Relaxed structures from a DFT study of the reaction SiHCl3(g) → SiHCl2* + Cl* (dissociative adsorption) at the two atoms of the upper terrace's last dimer (bare Si and bare Si) on otherwise H-covered Si(001)-2×1 with rebonded SB steps

They can include metastable forms and reference structures, such as a clean host or a free molecule. Learned potentials proposed many of the starting structures, and made any amorphous part.

A slab (Cl3H91Si205), relaxed in r2SCAN+rVV10 with the first 128 atoms held:
299
Lattice="15.3748 0 0 0 30.7495 0 0 0 27.5" pbc="T T F"
H 1.922 0.789 6
H 5.766 0.789 6
H 9.609 0.789 6
H 13.453 0.789 6
H 1.922 3.055 6
H 5.766 3.055 6
H 9.609 3.055 6
H 13.453 3.055 6
H 1.922 4.633 6
H 5.766 4.633 6
H 9.609 4.633 6
H 13.453 4.633 6
H 1.922 6.899 6
H 5.766 6.899 6
H 9.609 6.899 6
H 13.453 6.899 6
H 1.922 8.476 6
H 5.766 8.476 6
H 9.609 8.476 6
H 13.453 8.476 6
H 1.922 10.742 6
H 5.766 10.742 6
H 9.609 10.742 6
H 13.453 10.742 6
H 1.922 12.32 6
H 5.766 12.32 6
H 9.609 12.32 6
H 13.453 12.32 6
H 1.922 14.586 6
H 5.766 14.586 6
H 9.609 14.586 6
H 13.453 14.586 6
H 1.922 16.164 6
H 5.766 16.164 6
H 9.609 16.164 6
H 13.453 16.164 6
H 1.922 18.43 6
H 5.766 18.43 6
H 9.609 18.43 6
H 13.453 18.43 6
H 1.922 20.007 6
H 5.766 20.007 6
H 9.609 20.007 6
H 13.453 20.007 6
H 1.922 22.273 6
H 5.766 22.273 6
H 9.609 22.273 6
H 13.453 22.273 6
H 1.922 23.851 6
H 5.766 23.851 6
H 9.609 23.851 6
H 13.453 23.851 6
H 1.922 26.117 6
H 5.766 26.117 6
H 9.609 26.117 6
H 13.453 26.117 6
H 1.922 27.695 6
H 5.766 27.695 6
H 9.609 27.695 6
H 13.453 27.695 6
H 1.922 29.961 6
H 5.766 29.961 6
H 9.609 29.961 6
H 13.453 29.961 6
Si 1.922 1.922 6.968
Si 5.766 1.922 6.968
Si 9.609 1.922 6.968
Si 13.453 1.922 6.968
Si 1.922 5.766 6.968
Si 5.766 5.766 6.968
Si 9.609 5.766 6.968
Si 13.453 5.766 6.968
Si 1.922 9.609 6.968
Si 5.766 9.609 6.968
Si 9.609 9.609 6.968
Si 13.453 9.609 6.968
Si 1.922 13.453 6.968
Si 5.766 13.453 6.968
Si 9.609 13.453 6.968
Si 13.453 13.453 6.968
Si 1.922 17.297 6.968
Si 5.766 17.297 6.968
Si 9.609 17.297 6.968
Si 13.453 17.297 6.968
Si 1.922 21.14 6.968
Si 5.766 21.14 6.968
Si 9.609 21.14 6.968
Si 13.453 21.14 6.968
Si 1.922 24.984 6.968
Si 5.766 24.984 6.968
Si 9.609 24.984 6.968
Si 13.453 24.984 6.968
Si 1.922 28.828 6.968
Si 5.766 28.828 6.968
Si 9.609 28.828 6.968
Si 13.453 28.828 6.968
Si 0 1.922 8.327
Si 3.844 1.922 8.327
Si 7.687 1.922 8.327
Si 11.531 1.922 8.327
Si 0 5.766 8.327
Si 3.844 5.766 8.327
Si 7.687 5.766 8.327
Si 11.531 5.766 8.327
Si 0 9.609 8.327
Si 3.844 9.609 8.327
Si 7.687 9.609 8.327
Si 11.531 9.609 8.327
Si 0 13.453 8.327
Si 3.844 13.453 8.327
Si 7.687 13.453 8.327
Si 11.531 13.453 8.327
Si 0 17.297 8.327
Si 3.844 17.297 8.327
Si 7.687 17.297 8.327
Si 11.531 17.297 8.327
Si 0 21.14 8.327
Si 3.844 21.14 8.327
Si 7.687 21.14 8.327
Si 11.531 21.14 8.327
Si 0 24.984 8.327
Si 3.844 24.984 8.327
Si 7.687 24.984 8.327
Si 11.531 24.984 8.327
Si 0 28.828 8.327
Si 3.844 28.828 8.327
Si 7.687 28.828 8.327
Si 11.531 28.828 8.327
Si 0 3.843 9.63
Si 3.843 3.843 9.63
Si 7.687 3.843 9.63
Si 11.531 3.843 9.63
Si 3.864 11.526 9.616
Si 7.67 11.525 9.613
Si 11.552 11.524 9.613
Si 15.356 11.526 9.616
Si 3.863 26.911 9.615
Si 7.667 26.911 9.615
Si 11.551 26.911 9.615
Si 15.356 26.911 9.615
Si 3.871 15.381 9.672
Si 7.669 15.381 9.672
Si 11.547 15.38 9.674
Si 15.346 15.38 9.673
Si 3.878 19.219 9.711
Si 7.655 19.221 9.708
Si 11.564 19.221 9.709
Si 15.342 19.219 9.711
Si 3.868 23.057 9.669
Si 7.661 23.058 9.667
Si 11.556 23.057 9.668
Si 15.351 23.057 9.668
Si 0 7.716 9.792
Si 3.844 7.716 9.792
Si 7.685 7.716 9.792
Si 11.533 7.716 9.793
Si 3.845 30.719 9.794
Si 7.685 30.719 9.794
Si 11.533 30.719 9.794
Si 15.373 30.719 9.794
Si 1.922 3.843 10.944
Si 5.766 3.841 10.944
Si 9.609 3.84 10.944
Si 13.453 3.841 10.944
Si 1.922 11.496 10.87
Si 9.612 11.482 10.862
Si 9.608 23.067 10.949
Si 1.922 26.94 10.869
Si 9.609 26.946 10.867
Si 5.768 11.573 10.957
Si 13.453 11.573 10.958
Si 1.921 15.38 10.955
Si 9.606 15.376 10.974
Si 1.922 19.22 11.006
Si 9.61 19.234 11.001
Si 1.922 23.057 10.954
Si 5.765 26.859 10.957
Si 13.453 26.859 10.957
Si 5.772 15.43 11.079
Si 13.445 15.427 11.079
Si 5.765 23.012 11.073
Si 13.454 23.013 11.071
Si 9.608 7.746 11.231
Si 1.922 7.755 11.233
Si 5.763 7.77 11.24
Si 13.456 7.769 11.239
Si 5.768 19.225 11.175
Si 13.453 19.224 11.174
Si 1.922 30.679 11.233
Si 5.765 30.66 11.244
Si 9.609 30.682 11.232
Si 13.454 30.66 11.244
Si 1.921 13.392 12.164
Si 9.607 13.379 12.173
Si 1.922 25.044 12.162
Si 9.609 25.052 12.159
Si 5.762 13.465 12.337
Si 13.46 13.464 12.342
Si 1.923 17.271 12.304
Si 9.604 17.282 12.31
Si 1.922 21.169 12.306
Si 9.607 21.182 12.298
Si 5.766 24.97 12.338
Si 13.452 24.97 12.338
Si 1.922 2.009 12.428
Si 5.765 2.002 12.426
Si 9.609 2.008 12.429
Si 13.453 2.002 12.426
Si 1.922 5.676 12.429
Si 5.765 5.68 12.426
Si 9.609 5.671 12.427
Si 13.453 5.68 12.426
Si 1.922 9.846 12.525
Si 9.605 9.83 12.512
Si 1.922 28.589 12.525
Si 9.609 28.595 12.522
Si 5.761 9.866 12.553
Si 13.46 9.864 12.553
Si 5.766 17.281 12.56
Si 13.458 17.278 12.559
Si 5.767 21.171 12.559
Si 13.453 21.171 12.556
Si 5.764 28.56 12.558
Si 13.454 28.561 12.557
Si -0.001 2.637 13.642
Si 3.845 2.637 13.642
Si 7.685 2.636 13.642
Si 11.533 2.636 13.642
Si -0.001 5.047 13.642
Si 3.845 5.048 13.642
Si 7.686 5.046 13.642
Si 11.533 5.047 13.641
Si 0.065 13.128 13.576
Si 3.782 13.128 13.567
Si 7.739 13.093 13.566
Si 11.482 13.073 13.562
Si 0.062 25.305 13.567
Si 3.781 25.305 13.567
Si 7.75 25.315 13.565
Si 11.468 25.316 13.565
Si 0.025 10.628 13.739
Si 3.821 10.629 13.736
Si 7.704 10.601 13.733
Si 11.511 10.586 13.73
Si 0.024 27.804 13.736
Si 3.82 27.804 13.736
Si 7.711 27.81 13.734
Si 11.507 27.81 13.733
Si 0.12 17.183 13.808
Si 3.729 17.187 13.804
Si 7.799 17.222 13.82
Si 11.42 17.241 13.811
Si 0.115 21.259 13.806
Si 3.728 21.259 13.805
Si 7.806 21.281 13.805
Si 11.412 21.286 13.796
Si 10.689 15.083 14.606
Si 8.434 15.081 14.752
Si 0.728 15.069 14.895
Si 3.145 15.069 14.895
Si 0.711 23.372 14.902
Si 3.132 23.372 14.902
Si 8.4 23.39 14.901
Si 10.819 23.391 14.9
H 0 2.11 15.039
H 3.844 2.11 15.039
H 7.686 2.109 15.039
H 11.532 2.11 15.039
H -0.001 5.574 15.039
H 3.845 5.574 15.039
H 7.687 5.574 15.039
H 11.531 5.575 15.038
Si 0.714 19.222 14.986
Si 3.129 19.222 14.985
Si 8.403 19.26 14.998
Si 10.816 19.273 14.992
H 0.038 10.136 15.148
H 3.806 10.137 15.145
H 7.727 10.109 15.141
H 11.49 10.102 15.141
H 0.039 28.295 15.145
H 3.804 28.295 15.145
H 7.727 28.302 15.143
H 11.491 28.302 15.143
H 0.274 15.076 16.317
H 3.623 15.069 16.31
H 13.283 16.731 16.308
H 0.227 23.371 16.315
H 3.616 23.372 16.315
H 7.911 23.385 16.313
H 11.311 23.383 16.31
H 0.215 19.217 16.395
H 3.624 19.22 16.394
H 7.909 19.256 16.407
H 11.333 19.277 16.392
Cl 12.977 14.124 17.508
Si 13.044 16.154 17.638
Cl 11.273 16.824 18.368
Cl 14.546 16.71 18.885

A slab (Cl3H91Si205), relaxed in r2SCAN+rVV10 with the first 128 atoms held:
299
Lattice="15.3748 0 0 0 30.7495 0 0 0 27.5" pbc="T T F"
H 1.922 0.789 6
H 5.766 0.789 6
H 9.609 0.789 6
H 13.453 0.789 6
H 1.922 3.055 6
H 5.766 3.055 6
H 9.609 3.055 6
H 13.453 3.055 6
H 1.922 4.633 6
H 5.766 4.633 6
H 9.609 4.633 6
H 13.453 4.633 6
H 1.922 6.899 6
H 5.766 6.899 6
H 9.609 6.899 6
H 13.453 6.899 6
H 1.922 8.476 6
H 5.766 8.476 6
H 9.609 8.476 6
H 13.453 8.476 6
H 1.922 10.742 6
H 5.766 10.742 6
H 9.609 10.742 6
H 13.453 10.742 6
H 1.922 12.32 6
H 5.766 12.32 6
H 9.609 12.32 6
H 13.453 12.32 6
H 1.922 14.586 6
H 5.766 14.586 6
H 9.609 14.586 6
H 13.453 14.586 6
H 1.922 16.164 6
H 5.766 16.164 6
H 9.609 16.164 6
H 13.453 16.164 6
H 1.922 18.43 6
H 5.766 18.43 6
H 9.609 18.43 6
H 13.453 18.43 6
H 1.922 20.007 6
H 5.766 20.007 6
H 9.609 20.007 6
H 13.453 20.007 6
H 1.922 22.273 6
H 5.766 22.273 6
H 9.609 22.273 6
H 13.453 22.273 6
H 1.922 23.851 6
H 5.766 23.851 6
H 9.609 23.851 6
H 13.453 23.851 6
H 1.922 26.117 6
H 5.766 26.117 6
H 9.609 26.117 6
H 13.453 26.117 6
H 1.922 27.695 6
H 5.766 27.695 6
H 9.609 27.695 6
H 13.453 27.695 6
H 1.922 29.961 6
H 5.766 29.961 6
H 9.609 29.961 6
H 13.453 29.961 6
Si 1.922 1.922 6.968
Si 5.766 1.922 6.968
Si 9.609 1.922 6.968
Si 13.453 1.922 6.968
Si 1.922 5.766 6.968
Si 5.766 5.766 6.968
Si 9.609 5.766 6.968
Si 13.453 5.766 6.968
Si 1.922 9.609 6.968
Si 5.766 9.609 6.968
Si 9.609 9.609 6.968
Si 13.453 9.609 6.968
Si 1.922 13.453 6.968
Si 5.766 13.453 6.968
Si 9.609 13.453 6.968
Si 13.453 13.453 6.968
Si 1.922 17.297 6.968
Si 5.766 17.297 6.968
Si 9.609 17.297 6.968
Si 13.453 17.297 6.968
Si 1.922 21.14 6.968
Si 5.766 21.14 6.968
Si 9.609 21.14 6.968
Si 13.453 21.14 6.968
Si 1.922 24.984 6.968
Si 5.766 24.984 6.968
Si 9.609 24.984 6.968
Si 13.453 24.984 6.968
Si 1.922 28.828 6.968
Si 5.766 28.828 6.968
Si 9.609 28.828 6.968
Si 13.453 28.828 6.968
Si 0 1.922 8.327
Si 3.844 1.922 8.327
Si 7.687 1.922 8.327
Si 11.531 1.922 8.327
Si 0 5.766 8.327
Si 3.844 5.766 8.327
Si 7.687 5.766 8.327
Si 11.531 5.766 8.327
Si 0 9.609 8.327
Si 3.844 9.609 8.327
Si 7.687 9.609 8.327
Si 11.531 9.609 8.327
Si 0 13.453 8.327
Si 3.844 13.453 8.327
Si 7.687 13.453 8.327
Si 11.531 13.453 8.327
Si 0 17.297 8.327
Si 3.844 17.297 8.327
Si 7.687 17.297 8.327
Si 11.531 17.297 8.327
Si 0 21.14 8.327
Si 3.844 21.14 8.327
Si 7.687 21.14 8.327
Si 11.531 21.14 8.327
Si 0 24.984 8.327
Si 3.844 24.984 8.327
Si 7.687 24.984 8.327
Si 11.531 24.984 8.327
Si 0 28.828 8.327
Si 3.844 28.828 8.327
Si 7.687 28.828 8.327
Si 11.531 28.828 8.327
Si 0 3.843 9.63
Si 3.843 3.843 9.63
Si 7.688 3.843 9.63
Si 11.531 3.843 9.63
Si 3.864 11.526 9.615
Si 7.67 11.525 9.613
Si 11.552 11.525 9.614
Si 15.356 11.526 9.615
Si 3.863 26.911 9.615
Si 7.667 26.911 9.615
Si 11.551 26.911 9.615
Si 15.356 26.911 9.615
Si 3.871 15.381 9.673
Si 7.671 15.381 9.674
Si 11.549 15.381 9.675
Si 15.347 15.381 9.673
Si 3.875 19.219 9.712
Si 7.654 19.221 9.708
Si 11.564 19.22 9.71
Si 15.342 19.219 9.712
Si 3.868 23.057 9.669
Si 7.661 23.058 9.667
Si 11.556 23.058 9.668
Si 15.351 23.057 9.668
Si 0 7.716 9.792
Si 3.844 7.716 9.791
Si 7.685 7.716 9.792
Si 11.534 7.716 9.792
Si 3.845 30.719 9.794
Si 7.685 30.719 9.794
Si 11.533 30.719 9.794
Si 15.373 30.719 9.794
Si 1.922 3.843 10.944
Si 5.766 3.841 10.944
Si 9.609 3.839 10.944
Si 13.453 3.841 10.944
Si 1.923 11.495 10.868
Si 9.611 11.483 10.863
Si 9.608 23.068 10.947
Si 1.922 26.94 10.869
Si 9.609 26.947 10.867
Si 5.768 11.572 10.956
Si 13.453 11.573 10.958
Si 1.921 15.381 10.956
Si 9.609 15.377 10.976
Si 1.921 19.218 11.009
Si 9.608 19.233 11.002
Si 1.922 23.057 10.953
Si 5.765 26.86 10.957
Si 13.453 26.86 10.957
Si 5.773 15.429 11.079
Si 13.446 15.43 11.082
Si 5.765 23.014 11.071
Si 13.454 23.014 11.071
Si 9.609 7.745 11.23
Si 1.922 7.754 11.233
Si 5.763 7.769 11.239
Si 13.456 7.769 11.239
Si 5.766 19.225 11.174
Si 13.452 19.223 11.176
Si 1.922 30.679 11.233
Si 5.765 30.66 11.243
Si 9.609 30.682 11.232
Si 13.454 30.66 11.244
Si 1.923 13.391 12.16
Si 9.61 13.379 12.176
Si 1.922 25.044 12.161
Si 9.609 25.052 12.158
Si 5.761 13.463 12.337
Si 13.461 13.464 12.34
Si 1.919 17.269 12.309
Si 9.61 17.283 12.314
Si 1.921 21.169 12.305
Si 9.605 21.184 12.296
Si 5.766 24.971 12.338
Si 13.453 24.97 12.338
Si 1.922 2.009 12.428
Si 5.765 2.002 12.426
Si 9.609 2.008 12.429
Si 13.453 2.002 12.426
Si 1.922 5.676 12.429
Si 5.765 5.68 12.426
Si 9.609 5.67 12.427
Si 13.453 5.68 12.426
Si 1.923 9.845 12.523
Si 9.609 9.829 12.512
Si 1.922 28.589 12.525
Si 9.609 28.595 12.522
Si 5.759 9.864 12.552
Si 13.461 9.864 12.552
Si 5.761 17.28 12.558
Si 13.459 17.279 12.566
Si 5.765 21.172 12.556
Si 13.454 21.172 12.555
Si 5.764 28.561 12.557
Si 13.454 28.561 12.557
Si -0.001 2.637 13.642
Si 3.845 2.637 13.642
Si 7.685 2.636 13.642
Si 11.533 2.636 13.642
Si -0.001 5.047 13.642
Si 3.845 5.047 13.642
Si 7.686 5.046 13.641
Si 11.533 5.046 13.641
Si 0.068 13.127 13.571
Si 3.781 13.127 13.567
Si 7.736 13.081 13.563
Si 11.484 13.078 13.563
Si 0.062 25.305 13.567
Si 3.781 25.305 13.567
Si 7.75 25.317 13.565
Si 11.468 25.317 13.564
Si 0.026 10.628 13.736
Si 3.82 10.628 13.735
Si 7.705 10.592 13.731
Si 11.513 10.59 13.73
Si 0.024 27.804 13.736
Si 3.82 27.804 13.736
Si 7.711 27.812 13.733
Si 11.507 27.811 13.733
Si 0.119 17.18 13.818
Si 3.727 17.183 13.806
Si 7.795 17.233 13.815
Si 11.422 17.237 13.819
Si 0.116 21.259 13.806
Si 3.728 21.259 13.804
Si 7.803 21.287 13.801
Si 11.412 21.291 13.792
Si 8.467 15.083 14.69
Si 10.733 15.081 14.67
Si 0.721 15.06 14.904
Si 3.14 15.065 14.898
Si 0.712 23.372 14.902
Si 3.132 23.372 14.901
Si 8.399 23.394 14.901
Si 10.819 23.393 14.9
H 0 2.11 15.039
H 3.844 2.11 15.039
H 7.686 2.109 15.039
H 11.533 2.109 15.039
H -0.001 5.574 15.039
H 3.845 5.574 15.039
H 7.687 5.574 15.039
H 11.532 5.574 15.038
Si 0.717 19.223 14.988
Si 3.131 19.222 14.982
Si 8.4 19.269 14.994
Si 10.812 19.279 14.985
H 0.04 10.135 15.145
H 3.805 10.136 15.144
H 7.727 10.105 15.141
H 11.492 10.104 15.141
H 0.039 28.296 15.145
H 3.804 28.296 15.145
H 7.727 28.303 15.143
H 11.491 28.302 15.143
H 0.257 15.046 16.322
H 3.624 15.063 16.311
H 0.227 23.372 16.315
H 3.617 23.371 16.314
H 7.91 23.386 16.312
H 11.311 23.382 16.31
H 0.23 19.229 16.399
H 3.627 19.222 16.391
H 7.91 19.262 16.405
H 11.308 19.31 16.393
Cl 13.311 16.919 17.159
H 10.425 17.016 17.29
Si 11.559 16.777 18.189
Cl 11.409 14.915 18.982
Cl 11.554 18.161 19.675

A slab (Cl3H91Si205), relaxed in r2SCAN+rVV10 with the first 128 atoms held:
299
Lattice="15.3748 0 0 0 30.7495 0 0 0 27.5" pbc="T T F"
H 1.922 0.789 6
H 5.766 0.789 6
H 9.609 0.789 6
H 13.453 0.789 6
H 1.922 3.055 6
H 5.766 3.055 6
H 9.609 3.055 6
H 13.453 3.055 6
H 1.922 4.633 6
H 5.766 4.633 6
H 9.609 4.633 6
H 13.453 4.633 6
H 1.922 6.899 6
H 5.766 6.899 6
H 9.609 6.899 6
H 13.453 6.899 6
H 1.922 8.476 6
H 5.766 8.476 6
H 9.609 8.476 6
H 13.453 8.476 6
H 1.922 10.742 6
H 5.766 10.742 6
H 9.609 10.742 6
H 13.453 10.742 6
H 1.922 12.32 6
H 5.766 12.32 6
H 9.609 12.32 6
H 13.453 12.32 6
H 1.922 14.586 6
H 5.766 14.586 6
H 9.609 14.586 6
H 13.453 14.586 6
H 1.922 16.164 6
H 5.766 16.164 6
H 9.609 16.164 6
H 13.453 16.164 6
H 1.922 18.43 6
H 5.766 18.43 6
H 9.609 18.43 6
H 13.453 18.43 6
H 1.922 20.007 6
H 5.766 20.007 6
H 9.609 20.007 6
H 13.453 20.007 6
H 1.922 22.273 6
H 5.766 22.273 6
H 9.609 22.273 6
H 13.453 22.273 6
H 1.922 23.851 6
H 5.766 23.851 6
H 9.609 23.851 6
H 13.453 23.851 6
H 1.922 26.117 6
H 5.766 26.117 6
H 9.609 26.117 6
H 13.453 26.117 6
H 1.922 27.695 6
H 5.766 27.695 6
H 9.609 27.695 6
H 13.453 27.695 6
H 1.922 29.961 6
H 5.766 29.961 6
H 9.609 29.961 6
H 13.453 29.961 6
Si 1.922 1.922 6.968
Si 5.766 1.922 6.968
Si 9.609 1.922 6.968
Si 13.453 1.922 6.968
Si 1.922 5.766 6.968
Si 5.766 5.766 6.968
Si 9.609 5.766 6.968
Si 13.453 5.766 6.968
Si 1.922 9.609 6.968
Si 5.766 9.609 6.968
Si 9.609 9.609 6.968
Si 13.453 9.609 6.968
Si 1.922 13.453 6.968
Si 5.766 13.453 6.968
Si 9.609 13.453 6.968
Si 13.453 13.453 6.968
Si 1.922 17.297 6.968
Si 5.766 17.297 6.968
Si 9.609 17.297 6.968
Si 13.453 17.297 6.968
Si 1.922 21.14 6.968
Si 5.766 21.14 6.968
Si 9.609 21.14 6.968
Si 13.453 21.14 6.968
Si 1.922 24.984 6.968
Si 5.766 24.984 6.968
Si 9.609 24.984 6.968
Si 13.453 24.984 6.968
Si 1.922 28.828 6.968
Si 5.766 28.828 6.968
Si 9.609 28.828 6.968
Si 13.453 28.828 6.968
Si 0 1.922 8.327
Si 3.844 1.922 8.327
Si 7.687 1.922 8.327
Si 11.531 1.922 8.327
Si 0 5.766 8.327
Si 3.844 5.766 8.327
Si 7.687 5.766 8.327
Si 11.531 5.766 8.327
Si 0 9.609 8.327
Si 3.844 9.609 8.327
Si 7.687 9.609 8.327
Si 11.531 9.609 8.327
Si 0 13.453 8.327
Si 3.844 13.453 8.327
Si 7.687 13.453 8.327
Si 11.531 13.453 8.327
Si 0 17.297 8.327
Si 3.844 17.297 8.327
Si 7.687 17.297 8.327
Si 11.531 17.297 8.327
Si 0 21.14 8.327
Si 3.844 21.14 8.327
Si 7.687 21.14 8.327
Si 11.531 21.14 8.327
Si 0 24.984 8.327
Si 3.844 24.984 8.327
Si 7.687 24.984 8.327
Si 11.531 24.984 8.327
Si 0 28.828 8.327
Si 3.844 28.828 8.327
Si 7.687 28.828 8.327
Si 11.531 28.828 8.327
Si 0 3.843 9.63
Si 3.843 3.844 9.63
Si 7.687 3.843 9.63
Si 11.53 3.843 9.63
Si 3.871 11.527 9.618
Si 7.676 11.527 9.617
Si 11.561 11.523 9.61
Si 15.362 11.526 9.615
Si 3.863 26.911 9.615
Si 7.667 26.911 9.615
Si 11.55 26.911 9.615
Si 15.355 26.911 9.615
Si 3.868 15.38 9.671
Si 7.661 15.381 9.671
Si 11.545 15.379 9.675
Si 15.345 15.38 9.673
Si 3.879 19.218 9.713
Si 7.655 19.22 9.709
Si 11.566 19.221 9.707
Si 15.344 19.22 9.71
Si 3.868 23.057 9.668
Si 7.662 23.057 9.668
Si 11.555 23.057 9.668
Si 15.349 23.057 9.669
Si 0.001 7.716 9.791
Si 3.846 7.717 9.794
Si 7.682 7.716 9.792
Si 11.531 7.717 9.793
Si 3.845 30.719 9.794
Si 7.685 30.719 9.794
Si 11.533 30.719 9.794
Si 15.373 30.719 9.794
Si 1.922 3.843 10.944
Si 5.765 3.843 10.944
Si 9.609 3.841 10.944
Si 13.453 3.841 10.944
Si 1.928 11.496 10.87
Si 9.626 11.485 10.861
Si 1.921 26.94 10.869
Si 9.609 26.945 10.867
Si 5.774 11.578 10.964
Si 13.459 11.574 10.954
Si 1.92 15.38 10.954
Si 9.599 15.378 10.97
Si 1.923 19.219 11.007
Si 9.611 19.235 10.997
Si 1.921 23.057 10.953
Si 9.608 23.065 10.951
Si 5.765 26.859 10.957
Si 13.453 26.859 10.957
Si 5.765 15.429 11.079
Si 13.443 15.426 11.079
Si 5.764 23.012 11.071
Si 13.452 23.012 11.073
Si 9.603 7.748 11.23
Si 1.922 7.756 11.233
Si 5.764 7.775 11.244
Si 13.456 7.768 11.235
Si 5.769 19.219 11.179
Si 13.454 19.225 11.171
Si 1.922 30.679 11.234
Si 5.765 30.66 11.244
Si 9.609 30.681 11.233
Si 13.453 30.66 11.244
Si 1.923 13.392 12.163
Si 9.602 13.38 12.175
Si 1.921 25.044 12.161
Si 9.608 25.05 12.159
Si 5.768 13.47 12.345
Si 13.459 13.462 12.34
Si 1.922 17.269 12.305
Si 9.598 17.285 12.304
Si 1.921 21.168 12.304
Si 9.607 21.179 12.301
Si 5.765 24.969 12.337
Si 13.451 24.969 12.339
Si 1.922 2.009 12.428
Si 5.765 2.003 12.426
Si 9.609 2.009 12.429
Si 13.453 2.002 12.426
Si 1.922 5.676 12.429
Si 5.765 5.682 12.426
Si 9.607 5.673 12.427
Si 13.453 5.681 12.425
Si 1.923 9.847 12.524
Si 9.591 9.834 12.513
Si 13.462 9.863 12.545
Si 1.921 28.588 12.525
Si 9.608 28.593 12.523
Si 5.765 9.874 12.562
Si 5.77 17.273 12.566
Si 13.459 17.28 12.553
Si 5.765 21.169 12.556
Si 13.45 21.169 12.558
Si 5.764 28.56 12.558
Si 13.453 28.56 12.558
Si 3.845 2.637 13.642
Si 7.685 2.636 13.642
Si 11.532 2.638 13.641
Si 15.373 2.637 13.642
Si 3.845 5.048 13.642
Si 7.685 5.047 13.642
Si 11.532 5.049 13.64
Si 15.373 5.048 13.641
Si 0.065 13.127 13.571
Si 3.781 13.132 13.57
Si 7.746 13.136 13.586
Si 11.488 13.051 13.568
Si 0.061 25.304 13.567
Si 3.781 25.304 13.567
Si 7.749 25.311 13.565
Si 11.467 25.314 13.566
Si 0.023 10.628 13.736
Si 3.819 10.632 13.737
Si 7.702 10.634 13.743
Si 11.506 10.565 13.719
Si 0.023 27.803 13.736
Si 3.819 27.803 13.736
Si 7.71 27.807 13.734
Si 11.506 27.809 13.734
Si 0.117 17.182 13.807
Si 3.728 17.181 13.806
Si 7.807 17.176 13.822
Si 11.424 17.254 13.804
Si 0.115 21.258 13.804
Si 3.728 21.258 13.804
Si 7.801 21.271 13.802
Si 11.41 21.281 13.803
Si 10.576 15.08 14.453
Si 0.709 15.065 14.902
Si 3.13 15.067 14.903
Si 8.357 15.079 14.939
Si 0.711 23.371 14.901
Si 3.132 23.371 14.9
Si 8.396 23.382 14.9
Si 10.816 23.389 14.901
H -0.001 2.111 15.039
H 3.844 2.111 15.039
H 7.686 2.109 15.039
H 11.532 2.112 15.039
H 3.844 5.575 15.039
H 7.687 5.575 15.039
H 11.531 5.576 15.037
H 15.373 5.575 15.039
Si 0.715 19.221 14.982
Si 3.129 19.22 14.981
Si 8.383 19.237 14.985
Si 10.795 19.267 14.995
H 0.035 10.134 15.144
H 3.802 10.141 15.147
H 7.734 10.122 15.146
H 11.499 10.088 15.132
H 0.039 28.295 15.145
H 3.804 28.295 15.145
H 7.726 28.299 15.144
H 11.491 28.301 15.143
H 0.221 15.066 16.315
H 3.612 15.067 16.317
H 0.227 23.37 16.314
H 3.616 23.37 16.314
H 7.908 23.38 16.312
H 11.305 23.382 16.312
H 0.221 19.22 16.392
H 3.622 19.221 16.392
H 7.897 19.244 16.397
H 11.304 19.243 16.398
Cl 9.874 12.079 17.145
Cl 12.115 14.517 17.483
Si 10.43 13.676 18.274
H 9.356 14.67 18.305
Cl 10.848 13.045 20.157
